Relaxed structures: Be3ZnTe4

The amount of B in Be3ZnTe4 was varied, by putting it in place of one Be atom in cells of 64, 32 and 16 atoms. In each cell the atoms and the lattice relaxed.

Be3ZnTe4 (P-43m), relaxed in HISS (our DFT code):
{"group": "P-43m", "cell": {"a": 5.75}, "sites": [["Be", "3c", 0, 0.5, 0.5], ["Te", "4e", 0.2601, 0.2601, 0.2601], ["Zn", "1a", 0, 0, 0]]}

B substituting for Be in Be3ZnTe4 (P-43m), 4.17% B, relaxed in r2SCAN (our DFT code):
{"group": "P-42m", "cell": {"a": 11.533, "c": 11.557}, "sites": [["B", "1d", 0.5, 0.5, 0], ["Be", "1a", 0, 0, 0], ["Be", "1b", 0.5, 0.5, 0.5], ["Be", "1c", 0, 0, 0.5], ["Be", "2e", 0, 0.5, 0], ["Be", "2f", 0, 0.5, 0.5], ["Be", "8o", 0.0004, 0.25, 0.7499], ["Be", "8o", 0.2508, 0.4993, 0.2494], ["Te", "4n", 0.1201, 0.1201, 0.3701], ["Te", "4n", 0.121, 0.121, 0.8706], ["Te", "4n", 0.3798, 0.3798, 0.3702], ["Te", "4n", 0.3824, 0.3824, 0.8719], ["Te", "8o", 0.12, 0.3799, 0.1299], ["Te", "8o", 0.1207, 0.38, 0.6302], ["Zn", "4n", 0.2499, 0.2499, 0.5002], ["Zn", "4n", 0.2513, 0.2513, 0.0006]]}

B substituting for Be in Be3ZnTe4 (P-43m), 4.17% B, relaxed in PBEsol (our DFT code):
{"group": "P-42m", "cell": {"a": 11.441, "c": 11.414}, "sites": [["B", "1d", 0.5, 0.5, 0], ["Be", "1a", 0, 0, 0], ["Be", "1b", 0.5, 0.5, 0.5], ["Be", "1c", 0, 0, 0.5], ["Be", "2e", 0, 0.5, 0], ["Be", "2f", 0, 0.5, 0.5], ["Be", "8o", 0.0004, 0.25, 0.7496], ["Be", "8o", 0.2514, 0.4986, 0.2482], ["Te", "4n", 0.1199, 0.1199, 0.3699], ["Te", "4n", 0.1204, 0.1204, 0.8697], ["Te", "4n", 0.3802, 0.3802, 0.3698], ["Te", "4n", 0.3835, 0.3835, 0.8748], ["Te", "8o", 0.1194, 0.38, 0.1302], ["Te", "8o", 0.1209, 0.3805, 0.6312], ["Zn", "4n", 0.25, 0.25, 0.5003], ["Zn", "4n", 0.2504, 0.2504, 0.0011]]}

B substituting for Be in Be3ZnTe4 (P-43m), 4.17% B, relaxed in HSE06 (VASP):
{"group": "P-42m", "cell": {"a": 11.503, "c": 11.526}, "sites": [["B", "1d", 0.5, 0.5, 0], ["Be", "1a", 0, 0, 0], ["Be", "1b", 0.5, 0.5, 0.5], ["Be", "1c", 0, 0, 0.5], ["Be", "2e", 0, 0.5, 0], ["Be", "2f", 0, 0.5, 0.5], ["Be", "8o", 0.0005, 0.25, 0.7499], ["Be", "8o", 0.2509, 0.4992, 0.2492], ["Te", "4n", 0.1196, 0.1196, 0.3696], ["Te", "4n", 0.1205, 0.1205, 0.87], ["Te", "4n", 0.3803, 0.3803, 0.3697], ["Te", "4n", 0.3833, 0.3833, 0.872], ["Te", "8o", 0.1195, 0.3803, 0.1304], ["Te", "8o", 0.1203, 0.3805, 0.6308], ["Zn", "4n", 0.2499, 0.2499, 0.5002], ["Zn", "4n", 0.2514, 0.2514, 0.0006]]}

B substituting for Be in Be3ZnTe4 (P-43m), 8.33% B, spin-polarized, relaxed in r2SCAN (our DFT code):
{"group": "I-42m", "cell": {"a": 11.524, "c": 11.559}, "sites": [["B", "2b", 0, 0, 0.5], ["Be", "2a", 0, 0, 0], ["Be", "4c", 0, 0.5, 0], ["Be", "16j", 0.0009, 0.2494, 0.2504], ["Te", "8i", 0.118, 0.118, 0.6287], ["Te", "8i", 0.1209, 0.1209, 0.1293], ["Te", "16j", 0.1199, 0.3796, 0.8697], ["Zn", "8i", 0.2487, 0.2487, 0.4994]]}

B substituting for Be in Be3ZnTe4 (P-43m), 8.33% B, spin-polarized, relaxed in PBEsol (our DFT code):
{"group": "I-42m", "cell": {"a": 11.405, "c": 11.443}, "sites": [["B", "2b", 0, 0, 0.5], ["Be", "2a", 0, 0, 0], ["Be", "4c", 0, 0.5, 0], ["Be", "16j", 0.0016, 0.2489, 0.2513], ["Te", "8i", 0.1163, 0.1163, 0.6269], ["Te", "8i", 0.1209, 0.1209, 0.1296], ["Te", "16j", 0.1192, 0.3793, 0.869], ["Zn", "8i", 0.2485, 0.2485, 0.4987]]}

B substituting for Be in Be3ZnTe4 (P-43m), 8.33% B, spin-polarized, relaxed in HISS (our DFT code):
{"group": "I-42m", "cell": {"a": 11.481, "c": 11.5}, "sites": [["B", "2b", 0, 0, 0.5], ["Be", "2a", 0, 0, 0], ["Be", "4c", 0, 0.5, 0], ["Be", "16j", 0.0008, 0.2495, 0.2505], ["Te", "8i", 0.118, 0.118, 0.6285], ["Te", "8i", 0.1205, 0.1205, 0.1296], ["Te", "16j", 0.1196, 0.3797, 0.8697], ["Zn", "8i", 0.249, 0.249, 0.4996]]}

B substituting for Be in Be3ZnTe4 (P-43m), 8.33% B, spin-polarized, relaxed in HSE06 (VASP):
{"group": "I-42m", "cell": {"a": 11.507, "c": 11.531}, "sites": [["B", "2b", 0, 0, 0.5], ["Be", "2a", 0, 0, 0], ["Be", "4c", 0, 0.5, 0], ["Be", "16j", 0.0006, 0.2496, 0.2503], ["Te", "8i", 0.1179, 0.1179, 0.6292], ["Te", "8i", 0.1202, 0.1202, 0.1299], ["Te", "16j", 0.1194, 0.38, 0.8695], ["Zn", "8i", 0.249, 0.249, 0.4997]]}

B substituting for Be in Be3ZnTe4 (P-43m), 16.7% B, relaxed in r2SCAN (our DFT code):
{"group": "I-4m2", "cell": {"a": 8.127, "c": 11.538}, "sites": [["B", "2d", 0, 0.5, 0.75], ["Be", "2c", 0, 0.5, 0.25], ["Be", "8g", 0.2498, 0.2498, 0.5], ["Te", "8i", 0, 0.2599, 0.38], ["Te", "8i", 0, 0.2627, 0.8782], ["Zn", "4e", 0, 0, 0.2503]]}

B substituting for Be in Be3ZnTe4 (P-43m), 16.7% B, relaxed in PBEsol (our DFT code):
{"group": "I-4m2", "cell": {"a": 8.045, "c": 11.429}, "sites": [["B", "2d", 0, 0.5, 0.75], ["Be", "2c", 0, 0.5, 0.25], ["Be", "8g", 0.25, 0.25, 0.5], ["Te", "8i", 0, 0.2607, 0.3804], ["Te", "8i", 0, 0.2642, 0.8776], ["Zn", "4e", 0, 0, 0.2507]]}

B substituting for Be in Be3ZnTe4 (P-43m), 16.7% B, relaxed in HSE06 (VASP):
{"group": "I-4m2", "cell": {"a": 8.104, "c": 11.509}, "sites": [["B", "2d", 0, 0.5, 0.75], ["Be", "2c", 0, 0.5, 0.25], ["Be", "8g", 0.2497, 0.2497, 0.5], ["Te", "8i", 0, 0.2609, 0.3804], ["Te", "8i", 0, 0.2647, 0.8783], ["Zn", "4e", 0, 0, 0.2501]]}
